Relaxed structures from a DFT study of the reaction Si-N + NH3 → Si-NH2 + H-N of one molecule with one Si-N bond in amorphous Si4O5N2

They can include metastable forms, forms that only their symmetry keeps from distorting, and reference structures, such as a clean host or a free molecule. Many lattices were held, and may come from another functional. Learned potentials proposed many of the starting structures, and made any amorphous part.

A cell of the film after the reaction (3 H, 21 N, 50 O and 40 Si atoms), relaxed in r2SCAN+rVV10:
114
Lattice="11.6314 -0.2561 0.1706 -0.2457 10.8403 -0.216 0.1691 -0.2202 11.2723" pbc="T T T"
O 3.479 6.348 0.11
O 6.822 9.918 0.324
Si 9.061 3.759 0.553
N 11.111 9.194 0.596
O 4.986 0.579 0.738
O 7.925 4.868 0.845
N 8.283 8.076 0.772
O 5.383 4.936 0.943
O 1.938 8.185 0.874
O 10.362 0.858 1.16
N 2.565 1.745 1.313
Si 2.96 7.074 1.467
Si 9.782 8.456 1.454
Si 0.551 8.689 1.538
Si 7.579 9.437 1.717
Si 4.029 1.116 1.905
Si 6.699 5.005 1.869
O 0.298 2.92 1.966
O 9.44 3.189 2.01
N 10.838 7.355 2.226
Si 10.478 1.997 2.315
O 4.231 7.589 2.373
O 2.083 6.243 2.53
Si 1.702 2.49 2.621
O 6.636 6.447 2.607
N 9.054 9.643 2.563
O 4.586 2.408 2.694
O 6.425 9.677 2.806
N 0.971 9.561 2.9
O 3.732 -0.038 3.037
O 6.721 3.847 2.994
O 2.188 3.839 3.391
Si 5.294 6.908 3.396
O 11.494 5.059 3.629
Si 2.081 10.654 3.616
O 6.657 1.346 3.733
Si 5.811 2.709 3.679
Si 1.488 5.258 3.657
Si 10.685 6.478 3.686
N 10.278 1.322 3.838
N 1.509 1.333 3.879
O 4.625 5.586 4.105
Si 9.634 -0.266 4.189
O 9.172 6.16 4.224
Si 6.73 -0.159 4.287
Si 0.299 9.304 4.478
O 5.844 7.816 4.604
Si 11.628 1.045 4.898
N 11.517 7.434 4.873
N 10.763 10.243 4.981
O 5.233 10.271 5
N 8.206 -0.233 5.156
O 1.668 5.738 5.226
N 1.797 9.917 5.179
N 5.286 3.174 5.254
Si 5.337 4.918 5.418
O 6.861 5.461 5.416
Si 8.418 5.757 5.617
Si 5.276 8.812 5.718
Si 0.702 6.842 5.948
O 0.084 2.291 5.999
O 3.806 8.363 6.098
O 9.01 4.386 6.227
Si 2.442 9.105 6.516
Si 8.102 0.615 6.658
O 6.619 1.248 6.732
O 9.044 1.914 6.699
Si 5.263 2.131 6.657
O 4.628 5.504 6.755
O 8.671 6.903 6.752
O 1.467 7.883 6.899
O 4.096 1.033 7.026
O 6.187 8.863 7.028
O 11.142 6.082 7.074
Si 8.973 3.352 7.447
Si 11.46 2.033 7.778
Si 9.944 6.983 7.764
N 5.192 3.192 7.937
O 2.676 9.909 7.902
O 10.2 8.578 8.032
N 8.39 -0.322 8.074
O 11.002 0.49 8.106
Si 4.482 4.715 8.163
O 1.254 2.681 8.272
Si 6.7 9.659 8.343
N 10.406 3.317 8.356
Si 9.758 10.135 8.405
Si 3.989 0.223 8.465
O 7.779 3.6 8.532
O 2.947 4.718 8.561
O 9.797 6.021 9.092
N 5.581 -0.266 9.153
Si 6.284 3.459 9.204
Si 1.726 3.926 9.218
O 0.645 5.119 9.316
O 7.335 8.504 9.316
Si 10.681 4.668 9.44
N 5.501 5.011 9.524
N 3.61 1.077 9.909
H 8.992 2.13 9.947
O 9.894 10.257 10.019
N 6.195 2.278 10.405
Si 5.253 0.87 10.462
O 2.018 3.19 10.63
O 0.983 0.665 10.651
Si 2.308 1.599 10.909
H 7.138 2.156 10.853
N 8.783 2.154 10.939
Si 7.227 8.201 10.891
O 10.334 4.328 10.979
Si 5.19 5.755 11.014
O 6.034 7.142 11.107
Si 11.284 -0.342 11.372
H 9.016 1.259 11.354

A cell of the film with the gas or its products, at a minimum along the reaction's path (3 H, 21 N, 50 O and 40 Si atoms), relaxed in r2SCAN+rVV10:
114
Lattice="11.5754 -0.0399 0.2041 -0.0436 11.2367 -0.0769 0.205 -0.0752 11.602" pbc="T T T"
N 2.405 0.068 0.062
N 1.069 5.021 0.223
Si 11.433 6.177 0.203
O 0.651 7.624 0.349
O 3.174 8.728 0.302
O 8.979 8.032 0.37
O 8.942 1.252 0.538
Si 10.391 0.516 0.707
O 6.294 0.887 1.017
H 6.041 4.755 0.992
Si 1.969 8.129 1.19
O 6.284 9.025 1.247
H 3.534 3.845 1.391
N 5.157 4.741 1.501
N 10.225 5.883 1.473
Si 4.439 6.317 1.502
Si 2.354 11.097 1.716
Si 1.801 5.222 1.849
N 2.744 6.657 1.786
Si 9.45 7.439 1.811
N 1.463 9.609 2.011
O 3.96 10.899 2.03
O 11.109 3.045 2.092
N 2.787 3.9 2.099
N 10.887 0.248 2.336
Si 5.271 0.691 2.281
H 5.276 4.21 2.357
O 10.5 8.577 2.403
N 1.802 1.298 2.58
Si 10.689 4.588 2.593
O 5.218 7.183 2.606
Si 6.5 8.137 2.578
Si 0.106 1.737 2.733
O 4.517 2.063 2.723
Si 11.427 9.873 2.744
N 8.075 7.388 2.816
Si 2.979 2.526 3.052
N 0.577 5.328 3.052
O 6.164 0.161 3.499
O 9.634 4.268 3.819
N 6.584 8.851 4.136
Si 8.072 8.031 4.43
O 11.563 10.06 4.355
N 11.368 2.269 4.559
O 9.13 9.218 4.623
N 2.669 2.905 4.67
Si 0.541 5.808 4.69
Si 6.251 10.399 4.679
O 8.634 1.975 4.864
Si 9.839 3.065 4.912
Si 1.06 2.928 5.319
O 10.62 6.447 5.282
Si 10.341 9.94 5.383
N 1.35 7.108 5.458
O 0.707 4.491 5.625
O 8.115 6.926 5.602
O 7.385 11.033 5.647
O 4.97 10.409 5.661
O 9.993 0.111 6.089
Si 8.557 0.861 6.07
O 4.534 1.66 6.152
Si 3.253 2.618 6.258
Si 11.334 7.459 6.362
O 9.839 3.562 6.472
O 10.725 8.927 6.556
N 1.622 2.223 6.785
Si 4.81 0.271 6.906
Si 1.885 7.184 7.085
Si 8.012 6.678 7.191
O 2.614 8.609 7.159
O 3.759 3.78 7.27
O 7.192 5.32 7.502
N 8.417 1.568 7.618
O 3.411 11.085 7.59
O 2.799 6.052 7.687
O 7.15 7.949 7.685
N 0.294 7.2 7.769
Si 9.537 2.854 7.925
O 5.985 0.445 8.008
O 9.393 6.597 8.036
Si 3.41 9.568 8.124
O 4.972 9.164 8.226
Si 0.984 2.393 8.357
O 6.31 3.011 8.427
Si 2.971 4.631 8.396
O 10.931 2.344 8.541
Si 6.998 1.548 8.588
Si 5.942 8.006 8.731
Si 7.194 4.317 8.778
O 5.069 6.665 8.889
O 8.756 3.844 8.966
N 1.556 3.871 9.039
Si 10.563 7.165 9.056
O 1.543 1.157 9.277
O 9.922 8.577 9.6
O 2.792 9.525 9.593
N 3.651 4.78 9.99
O 6.524 4.958 10.113
O 7.319 1.396 10.172
Si 5.055 5.71 10.209
O 6.606 8.186 10.196
O 10.945 6.233 10.346
Si 2.19 4.067 10.651
Si 1.719 1.217 10.891
O 5.12 10.21 10.9
Si 9.37 9.238 10.982
Si 3.507 9.954 10.968
N 7.928 10.216 11.049
O 2.491 2.596 11.259
Si 6.466 9.36 11.283
Si 7.734 0.633 11.537
O 10.536 10.224 11.519
O 11.761 1.309 11.617
O 5.017 6.593 11.557

A cell of the film after the reaction (3 H, 21 N, 50 O and 40 Si atoms), relaxed in r2SCAN+rVV10:
114
Lattice="11.5754 -0.0399 0.2041 -0.0436 11.2367 -0.0769 0.205 -0.0752 11.602" pbc="T T T"
N 1.084 5.053 0.14
O 3.218 8.683 0.249
O 4.774 5.857 0.32
O 0.685 7.647 0.315
O 8.937 8.06 0.311
O 8.942 1.255 0.456
Si 10.382 0.508 0.619
O 6.322 0.907 0.931
H 3.253 3.638 1.02
Si 2.002 8.145 1.175
O 6.505 9.391 1.306
N 10.234 5.922 1.419
Si 2.36 11.136 1.631
Si 1.799 5.248 1.766
Si 9.433 7.472 1.752
N 2.87 3.948 1.913
Si 4.385 6.24 1.867
N 2.69 6.705 1.877
N 1.485 9.646 1.946
O 3.967 10.943 1.936
O 11.097 3.06 1.976
N 10.912 0.269 2.24
Si 5.293 0.714 2.193
O 5.15 7.588 2.253
O 10.498 8.611 2.321
N 1.823 1.363 2.46
Si 10.682 4.596 2.511
Si 6.539 8.304 2.499
Si 0.118 1.768 2.623
O 4.547 2.107 2.594
Si 11.441 9.896 2.66
N 8.057 7.431 2.779
Si 3.015 2.585 2.932
H 5.112 4.18 2.893
N 5.032 5.177 3.028
N 0.585 5.274 2.988
O 6.13 0.207 3.461
H 5.831 5.534 3.541
O 9.622 4.269 3.73
N 6.576 8.885 4.105
O 11.576 10.081 4.271
Si 8.055 8.069 4.407
N 11.375 2.282 4.45
N 2.683 2.953 4.55
Si 0.547 5.801 4.618
O 9.145 9.233 4.557
Si 6.232 10.432 4.631
O 8.643 1.962 4.768
Si 9.839 3.061 4.817
Si 1.068 2.938 5.209
O 10.63 6.467 5.203
Si 10.365 9.947 5.307
N 1.373 7.08 5.403
O 0.697 4.486 5.559
O 4.964 10.396 5.626
O 7.384 11.044 5.584
O 8.055 7.061 5.668
O 10.011 0.118 6.01
Si 8.571 0.859 5.985
O 4.505 1.632 6.091
Si 3.258 2.633 6.146
Si 11.361 7.46 6.296
O 9.835 3.552 6.377
O 10.767 8.936 6.476
N 1.635 2.213 6.663
Si 4.8 0.258 6.867
Si 1.917 7.166 7.031
O 2.671 8.581 7.089
O 3.751 3.793 7.16
Si 8.002 6.699 7.242
N 8.429 1.552 7.533
O 7.176 5.328 7.468
O 3.452 11.027 7.597
O 2.836 6.063 7.69
N 0.321 7.21 7.707
Si 9.543 2.84 7.829
O 5.996 0.419 7.945
O 9.439 6.561 7.977
O 7.178 7.865 7.981
Si 3.449 9.502 8.109
Si 0.988 2.377 8.238
O 6.31 2.992 8.272
Si 2.982 4.602 8.328
O 4.989 9.046 8.302
O 10.938 2.31 8.424
Si 7.006 1.541 8.489
Si 7.193 4.276 8.703
O 8.764 3.822 8.871
N 1.525 3.864 8.928
Si 10.591 7.167 8.992
Si 5.907 7.909 8.957
O 1.557 1.143 9.159
O 5.013 6.601 9.184
O 9.92 8.569 9.524
O 2.776 9.47 9.555
N 3.646 4.617 9.923
O 7.315 1.461 10.083
O 6.542 4.807 10.085
O 10.972 6.262 10.297
Si 5.054 5.457 10.355
O 6.456 8.1 10.48
Si 2.132 4.037 10.553
Si 1.688 1.174 10.776
N 7.918 10.257 10.845
Si 9.344 9.243 10.889
Si 3.502 9.926 10.919
O 5.104 10.264 10.877
O 2.402 2.571 11.193
Si 6.472 9.471 11.311
Si 7.744 0.667 11.421
O 11.726 1.279 11.472
O 10.51 10.207 11.458
N 2.589 -0.026 11.575
Si 11.655 6.145 11.757

A cell of the film with the gas or its products, at a minimum along the reaction's path (3 H, 21 N, 50 O and 40 Si atoms), relaxed in r2SCAN+rVV10:
114
Lattice="11.5754 -0.0399 0.2041 -0.0436 11.2367 -0.0769 0.205 -0.0752 11.602" pbc="T T T"
N 2.362 0.192 0.205
N 1.066 5.143 0.297
Si 11.394 6.278 0.262
O 0.573 7.751 0.345
O 3.124 8.778 0.264
O 4.775 6.055 0.369
O 8.876 8.024 0.445
O 8.915 1.3 0.531
Si 10.367 0.588 0.716
O 6.297 1.074 1.027
Si 1.884 8.309 1.181
O 6.022 8.801 1.379
N 10.212 5.984 1.55
Si 4.086 6.056 1.845
Si 1.756 5.423 1.915
N 2.582 6.928 1.942
Si 9.377 7.49 1.891
Si 2.407 0.076 2.03
N 1.383 9.761 1.982
O 4.011 11.083 1.957
O 11.016 3.182 2.054
N 3.209 4.524 2.204
N 10.934 0.406 2.341
Si 5.292 0.864 2.284
N 1.848 1.766 2.437
O 10.39 8.698 2.416
Si 10.634 4.683 2.642
Si 0.136 1.945 2.683
Si 6.355 7.889 2.673
Si 11.36 9.983 2.709
O 4.588 2.255 2.753
O 5.264 6.672 2.784
N 8.015 7.335 2.909
Si 3.116 2.941 2.966
N 0.55 5.34 3.13
O 6.161 0.192 3.463
O 9.593 4.346 3.868
N 2.516 11.004 3.993
N 6.444 8.785 4.162
H 2.93 10.09 4.194
O 11.463 10.081 4.343
H 3.151 0.464 4.525
N 11.381 2.382 4.543
Si 7.971 8.027 4.497
H 1.609 11.001 4.467
N 2.703 3.099 4.645
O 9.02 9.229 4.649
Si 6.216 10.399 4.623
O 8.622 2.021 4.841
Si 0.505 5.878 4.76
Si 9.823 3.116 4.924
Si 1.081 3.041 5.303
O 10.577 6.515 5.326
Si 10.247 9.953 5.377
N 1.304 7.178 5.552
O 4.928 10.468 5.606
O 7.351 11.048 5.59
O 0.679 4.571 5.702
O 8.026 6.996 5.733
O 9.949 0.148 6.046
Si 8.512 0.893 6.027
O 4.502 1.725 6.132
Si 3.272 2.759 6.245
Si 11.273 7.517 6.429
O 9.812 3.586 6.489
O 10.656 8.984 6.578
N 1.652 2.309 6.764
Si 4.784 0.32 6.868
Si 1.812 7.247 7.197
O 3.76 3.885 7.303
Si 7.915 6.695 7.312
O 2.508 8.688 7.299
O 3.396 11.114 7.541
N 8.395 1.57 7.588
O 7.132 5.307 7.58
O 2.755 6.138 7.808
N 0.204 7.263 7.843
Si 9.53 2.841 7.925
O 7.024 7.905 7.882
O 5.971 0.431 7.956
O 9.313 6.628 8.129
Si 3.358 9.654 8.218
Si 1 2.445 8.361
O 4.877 9.128 8.369
O 10.942 2.327 8.504
O 6.285 2.971 8.461
Si 2.944 4.683 8.458
Si 6.991 1.513 8.571
Si 7.172 4.273 8.83
Si 5.828 7.98 8.943
O 8.741 3.806 8.984
N 1.503 3.939 9.073
Si 10.477 7.214 9.14
O 4.975 6.651 9.214
O 1.61 1.251 9.308
O 9.824 8.619 9.7
O 2.74 9.799 9.67
N 3.621 4.711 10.044
O 7.34 1.288 10.132
O 6.517 4.868 10.188
Si 5.037 5.547 10.418
O 10.885 6.271 10.413
O 6.489 8.168 10.404
Si 2.133 4.122 10.712
Si 1.692 1.278 10.946
O 5.096 10.287 11.031
Si 9.285 9.255 11.106
Si 3.461 10.111 11.081
N 7.83 10.194 11.293
O 2.375 2.685 11.381
O 11.687 1.353 11.534
Si 6.354 9.346 11.482
Si 7.702 0.656 11.574
O 10.459 10.246 11.627

A cell of the film after the reaction (3 H, 21 N, 50 O and 40 Si atoms), relaxed in r2SCAN+rVV10:
114
Lattice="11.5754 -0.0399 0.2041 -0.0436 11.2367 -0.0769 0.205 -0.0752 11.602" pbc="T T T"
O 3.158 8.78 0.188
N 1.146 5.181 0.316
Si 11.472 6.303 0.268
O 4.92 6.045 0.388
O 0.647 7.777 0.373
O 8.878 7.981 0.403
O 8.927 1.254 0.502
Si 10.379 0.534 0.616
O 6.279 1.012 0.962
Si 1.982 8.312 1.184
O 6.001 8.786 1.352
N 10.272 5.981 1.537
Si 2.433 0.108 1.759
Si 4.17 6.028 1.837
Si 1.833 5.431 1.935
N 2.679 6.932 1.932
Si 9.397 7.472 1.854
O 11.135 3.17 1.993
N 1.494 9.812 1.969
O 3.966 11.096 2.037
N 10.993 0.354 2.217
N 3.279 4.508 2.179
Si 5.319 0.835 2.263
O 10.43 8.694 2.315
N 1.919 1.677 2.432
Si 0.187 1.881 2.53
Si 10.725 4.672 2.596
Si 11.421 9.953 2.626
O 4.686 2.267 2.674
Si 6.366 7.888 2.654
O 5.32 6.642 2.805
N 8.03 7.334 2.872
Si 3.224 2.929 2.987
N 0.618 5.299 3.116
O 6.247 0.141 3.377
O 9.657 4.258 3.778
N 6.443 8.767 4.158
O 11.476 10.002 4.242
N 11.282 2.105 4.442
Si 7.97 7.993 4.476
N 2.855 3.115 4.636
O 9.042 9.169 4.593
Si 6.221 10.399 4.586
H 1.287 0.049 4.674
H 11.074 1.16 4.803
O 8.649 1.935 4.827
Si 0.562 5.537 4.828
Si 9.812 3.082 4.884
Si 1.288 2.481 5.313
Si 10.307 9.819 5.313
N 1.443 0.743 5.388
O 10.638 6.225 5.391
O 0.555 4.074 5.463
O 4.91 10.641 5.498
O 7.384 10.979 5.567
N 1.378 6.808 5.656
O 8.07 6.947 5.701
O 9.99 0.021 5.989
Si 8.559 0.801 6.013
H 2.008 0.365 6.137
O 4.666 1.94 6.303
Si 3.459 3.028 6.272
O 9.732 3.565 6.429
Si 11.327 7.281 6.424
O 10.752 8.78 6.425
Si 4.824 0.432 6.824
N 1.957 2.583 6.916
O 2.472 8.721 7.116
Si 1.857 7.229 7.248
O 3.922 4.253 7.255
Si 7.977 6.649 7.288
O 3.471 11.12 7.505
N 8.499 1.483 7.58
O 7.205 5.264 7.587
O 6.037 0.382 7.91
Si 9.602 2.809 7.875
N 0.246 7.245 7.866
O 7.102 7.872 7.861
O 2.821 6.358 8.149
O 9.384 6.572 8.092
Si 3.389 9.613 8.064
O 4.864 8.977 8.245
O 11.081 2.415 8.374
Si 1.131 2.608 8.355
O 6.38 2.925 8.425
Si 7.063 1.457 8.531
Si 3.073 4.812 8.535
Si 7.264 4.217 8.825
Si 5.868 7.908 8.883
O 8.83 3.746 8.966
N 1.599 4.067 9.134
Si 10.51 7.195 9.129
O 5.151 6.51 9.188
O 1.669 1.335 9.25
O 2.766 9.717 9.533
O 9.789 8.581 9.644
O 7.387 1.241 10.096
N 3.757 4.654 10.12
O 6.654 4.766 10.226
O 10.937 6.304 10.434
O 6.471 8.163 10.36
Si 5.19 5.474 10.453
Si 2.225 4.153 10.76
Si 1.706 1.314 10.857
Si 3.486 10.061 10.924
O 5.108 10.28 10.961
Si 9.272 9.208 11.057
N 7.834 10.152 11.274
O 11.698 1.313 11.447
O 2.349 2.69 11.418
Si 6.35 9.323 11.45
Si 7.711 0.612 11.541
O 10.468 10.202 11.523
N 2.624 0.115 11.631

A cell of the film with the gas or its products, at a minimum along the reaction's path (3 H, 21 N, 50 O and 40 Si atoms), relaxed in r2SCAN+rVV10:
114
Lattice="11.6007 0.2662 -0.1371 0.2662 11.3805 0.1104 -0.1371 0.1104 11.2703" pbc="T T T"
H 1.757 8.993 0.143
O 8.276 3.038 0.346
N 5.697 3.993 0.514
Si 4.735 7.777 0.503
Si 4.088 3.303 0.649
O 10.566 6.393 0.554
O 5.894 6.657 0.625
O 2.967 4.455 0.719
O 3.342 7.018 0.8
Si 2.201 5.874 0.86
N 1.225 8.722 0.97
O 9.945 9.152 1.034
Si 4.332 10.584 1.164
H 0.753 9.558 1.294
Si 7.096 3.457 1.387
O 4.692 9.046 1.502
N 0.108 0.617 1.613
H 1.899 8.483 1.693
N 8.98 11.563 1.712
O 2.954 11.12 1.813
O 5.505 11.465 1.805
O 4.039 2.455 2.02
Si 11.075 5.963 2.008
Si 10.184 0.881 2.234
O 10.698 4.383 2.24
N 1.212 5.872 2.325
Si 9.332 9.993 2.268
N 6.638 2.177 2.393
O 7.988 4.411 2.406
Si 1.465 0.11 2.643
Si 5.142 1.42 2.61
Si 7.864 1.11 2.872
Si 9.382 3.826 3.041
O 10.149 6.825 3.009
N 9.373 2.102 3.067
O 10.631 10.717 3.222
N 8.661 9.075 3.512
O 1.782 1.27 3.69
O 1.44 10.132 3.654
O 2.152 3.832 3.857
Si 1.734 5.388 3.918
O 4.566 1.013 4.051
Si 9.671 7.859 4.135
O 6.188 8.655 4.056
N 7.491 11.48 4.077
Si 7.294 9.896 4.371
Si 11.691 10.101 4.369
O 9.613 4.389 4.547
O 3.003 6.218 4.526
Si 1.851 2.503 4.732
N 11.195 8.528 4.786
N 0.426 5.554 5.087
Si 11.031 4.442 5.327
O 8.898 7.118 5.334
N 0.34 2.703 5.48
O 11.546 11.183 5.543
Si 4.198 0.963 5.593
Si 5.826 8.417 5.639
O 4.251 8.178 5.808
N 3.078 2.242 5.932
Si 3.271 6.924 5.982
Si 0.32 7.052 5.983
N 6.703 9.816 6.063
O 3.582 11.016 6.101
O 1.819 7.521 6.412
O 6.553 7.186 6.451
O 5.507 0.94 6.556
Si 8.138 7.145 6.781
N 10.717 4.28 7.012
O 3.902 5.912 7.082
Si 0.02 2.571 7.187
Si 6.674 11.056 7.205
Si 11.597 11.222 7.157
N 10.985 7.139 7.272
O 11.007 1.379 7.494
Si 2.878 2.475 7.627
Si 3.049 10.89 7.634
N 8.579 5.794 7.708
O 8.694 8.421 7.651
O 10.689 10.028 7.734
O 1.488 10.551 7.721
O 8.169 11.529 7.719
O 6.198 4.583 7.872
Si 10.284 5.638 7.88
O 1.362 2.903 8.021
Si 10.265 8.507 8.106
O 3.853 3.587 8.221
Si 4.647 4.975 8.177
O 3.835 9.684 8.344
N 3.097 0.966 8.412
Si 7.608 4.796 8.662
N 6.258 10.624 8.893
O 8.473 3.457 9.025
Si 7.838 11.184 9.303
O 10.694 5.558 9.435
Si 4.842 9.968 9.588
O 4.638 5.626 9.683
N 10.634 8.278 9.789
O 7.749 1.158 10.039
O 8.732 10.065 10.036
Si 2.905 0.999 10.125
O 7.23 5.5 10.095
Si 8.688 2.443 10.284
O 4.934 8.521 10.313
Si 11.161 6.757 10.422
O 1.3 0.967 10.512
O 10.269 2.044 10.53
O 11.159 10.889 10.638
O 3.544 2.363 10.738
Si 10.125 9.627 10.737
Si 5.798 5.528 10.845
O 1.14 6.237 10.825
N 4.025 10.973 10.758
Si 11.432 0.98 10.987

A cell of the film with the gas or its products, at a minimum along the reaction's path (3 H, 21 N, 50 O and 40 Si atoms), relaxed in r2SCAN+rVV10:
114
Lattice="11.6007 0.2662 -0.1371 0.2662 11.3805 0.1104 -0.1371 0.1104 11.2703" pbc="T T T"
O 3.306 7.167 0.179
O 8.362 3.109 0.322
O 10.036 6.41 0.341
Si 4.771 7.85 0.285
O 3.022 4.471 0.422
Si 4.15 3.323 0.511
N 5.756 4.013 0.477
O 5.848 6.694 0.623
Si 2.424 5.928 0.756
O 9.837 9.248 0.92
Si 4.303 10.575 1.092
Si 7.141 3.482 1.34
O 4.63 9.02 1.39
H 0.657 7.55 1.5
N 8.694 0.274 1.561
N 0.119 0.666 1.575
O 2.883 11.031 1.707
O 5.451 11.442 1.804
O 4.028 2.47 1.877
Si 10.474 6.308 1.891
O 10.646 4.673 2.149
N 11.612 7.554 2.088
Si 10.185 0.95 2.168
Si 9.294 10.075 2.195
N 6.637 2.198 2.298
O 7.973 4.448 2.381
Si 5.134 1.462 2.515
N 2.434 6.115 2.475
H 2.866 7.017 2.691
Si 1.703 11.428 2.694
Si 7.879 1.196 2.852
N 9.408 2.202 2.987
Si 9.415 3.936 2.974
O 9.43 6.737 3.042
H 0.446 7.42 3.12
O 10.604 10.767 3.142
N 8.58 9.225 3.458
O 1.385 10.047 3.557
O 1.799 1.171 3.667
O 2.125 3.76 3.704
N 7.233 0.237 3.99
O 4.578 1.144 3.978
Si 2.048 5.345 3.965
Si 9.445 7.932 4.12
O 6.149 8.759 4.09
Si 11.619 10.079 4.274
Si 7.252 10.027 4.353
O 9.668 4.434 4.496
Si 1.854 2.461 4.643
N 11.067 8.511 4.687
N 0.528 5.596 4.934
O 3.223 5.916 4.932
Si 11.113 4.495 5.218
N 0.361 2.721 5.395
O 8.734 7.307 5.399
Si 4.253 1.065 5.524
O 11.524 11.156 5.459
Si 5.806 8.541 5.686
O 4.227 8.257 5.801
N 3.077 2.284 5.858
Si 0.304 7.078 5.86
O 3.715 11.071 6.032
Si 3.295 6.995 6.136
N 6.71 9.946 6.051
O 1.79 7.626 6.259
O 5.565 1.115 6.48
O 6.493 7.357 6.611
N 10.767 4.344 6.909
Si 8.089 7.272 6.879
Si 0.038 2.609 7.101
Si 6.728 11.233 7.132
Si 11.655 11.244 7.065
N 10.998 7.177 7.179
O 11.054 1.401 7.398
O 3.89 6.201 7.399
O 7.967 0.316 7.518
Si 3.13 10.941 7.544
Si 2.891 2.534 7.55
O 1.569 10.6 7.563
N 8.599 5.873 7.706
O 8.734 8.506 7.735
O 10.789 10.052 7.706
Si 10.312 5.681 7.797
O 6.217 4.666 7.888
O 1.372 2.94 7.951
O 3.854 3.684 8.091
Si 10.335 8.542 8.078
Si 4.666 5.054 8.224
N 3.133 1.019 8.329
O 3.919 9.75 8.284
Si 7.641 4.869 8.665
N 6.322 10.799 8.811
O 8.54 3.546 9.007
Si 7.906 11.329 9.208
O 10.795 5.579 9.338
Si 4.949 10.078 9.503
O 4.673 5.608 9.747
N 10.694 8.308 9.771
O 8.855 10.23 9.889
Si 2.955 1.032 10.04
O 7.757 1.273 9.994
O 7.276 5.575 10.101
O 5.219 8.645 10.208
Si 8.75 2.511 10.253
Si 11.002 6.734 10.444
O 1.36 1.034 10.474
O 10.311 2.022 10.467
O 3.665 2.383 10.591
Si 10.161 9.699 10.661
O 11.314 10.855 10.662
N 4.071 11.01 10.687
Si 5.852 5.562 10.862
Si -0.099 0.726 11.093
O 0.874 6.209 11.232

A cell of the film after the reaction (3 H, 21 N, 50 O and 40 Si atoms), relaxed in r2SCAN+rVV10:
114
Lattice="11.6007 0.2662 -0.1371 0.2662 11.3805 0.1104 -0.1371 0.1104 11.2703" pbc="T T T"
O 3.303 7.166 0.183
O 8.359 3.105 0.325
O 10.034 6.421 0.342
Si 4.767 7.849 0.287
O 3.02 4.47 0.433
Si 4.149 3.323 0.517
N 5.755 4.014 0.484
O 5.845 6.694 0.626
Si 2.42 5.928 0.762
O 9.845 9.257 0.918
Si 4.309 10.578 1.089
Si 7.14 3.482 1.345
O 4.628 9.022 1.39
H 0.644 7.567 1.493
N 8.697 0.277 1.564
N 0.121 0.666 1.572
O 2.892 11.042 1.705
O 5.461 11.442 1.798
O 4.031 2.466 1.881
Si 10.474 6.314 1.891
O 10.649 4.678 2.146
N 11.609 7.565 2.089
Si 10.188 0.954 2.169
Si 9.3 10.079 2.195
N 6.638 2.2 2.308
O 7.976 4.451 2.38
Si 5.137 1.457 2.518
N 2.43 6.117 2.481
H 2.855 7.023 2.696
Si 1.706 11.428 2.688
Si 7.883 1.199 2.857
N 9.413 2.207 2.988
Si 9.418 3.94 2.972
O 9.433 6.736 3.045
H 0.467 7.409 3.113
O 10.607 10.773 3.148
N 8.585 9.226 3.456
O 1.39 10.041 3.542
O 1.793 1.169 3.667
O 2.121 3.759 3.702
N 7.24 0.238 3.996
O 4.574 1.124 3.976
Si 2.048 5.343 3.97
Si 9.45 7.934 4.12
O 6.152 8.761 4.083
Si 11.63 10.077 4.271
Si 7.256 10.027 4.352
O 9.668 4.438 4.495
Si 1.85 2.46 4.641
N 11.07 8.513 4.689
N 0.527 5.597 4.936
O 3.223 5.906 4.941
Si 11.111 4.496 5.219
N 0.358 2.721 5.393
O 8.737 7.311 5.399
Si 4.243 1.055 5.522
O 11.559 11.151 5.459
Si 5.806 8.538 5.678
O 4.227 8.253 5.79
N 3.074 2.282 5.853
Si 0.304 7.079 5.862
N 6.71 9.941 6.048
O 3.695 11.068 6.033
Si 3.296 6.993 6.138
O 1.791 7.624 6.261
O 5.554 1.104 6.479
O 6.491 7.351 6.601
N 10.764 4.342 6.909
Si 8.087 7.27 6.877
Si 0.033 2.606 7.099
Si 6.725 11.228 7.13
Si 11.658 11.24 7.067
N 10.994 7.176 7.179
O 11.048 1.398 7.392
O 3.894 6.209 7.406
O 7.963 0.319 7.513
Si 2.889 2.533 7.547
O 1.565 10.597 7.597
Si 3.125 10.94 7.55
N 8.596 5.871 7.704
O 8.728 8.502 7.738
O 10.779 10.049 7.692
Si 10.309 5.68 7.797
O 1.369 2.933 7.948
O 6.213 4.664 7.892
O 3.847 3.688 8.086
Si 10.33 8.541 8.076
Si 4.663 5.055 8.227
N 3.137 1.021 8.329
O 3.923 9.749 8.281
Si 7.638 4.869 8.667
N 6.325 10.794 8.81
O 8.539 3.548 9.01
Si 7.908 11.33 9.204
O 10.79 5.581 9.339
Si 4.951 10.076 9.502
O 4.668 5.602 9.753
N 10.697 8.311 9.768
O 8.861 10.235 9.883
Si 2.958 1.035 10.04
O 7.756 1.273 9.99
O 7.273 5.575 10.103
O 5.216 8.643 10.209
Si 8.748 2.511 10.254
Si 11.001 6.736 10.444
O 1.363 1.04 10.473
O 10.31 2.023 10.466
O 3.668 2.386 10.594
Si 10.166 9.704 10.657
O 11.32 10.858 10.654
N 4.073 11.011 10.685
Si 5.85 5.56 10.866
Si -0.097 0.729 11.089
O 0.871 6.206 11.235
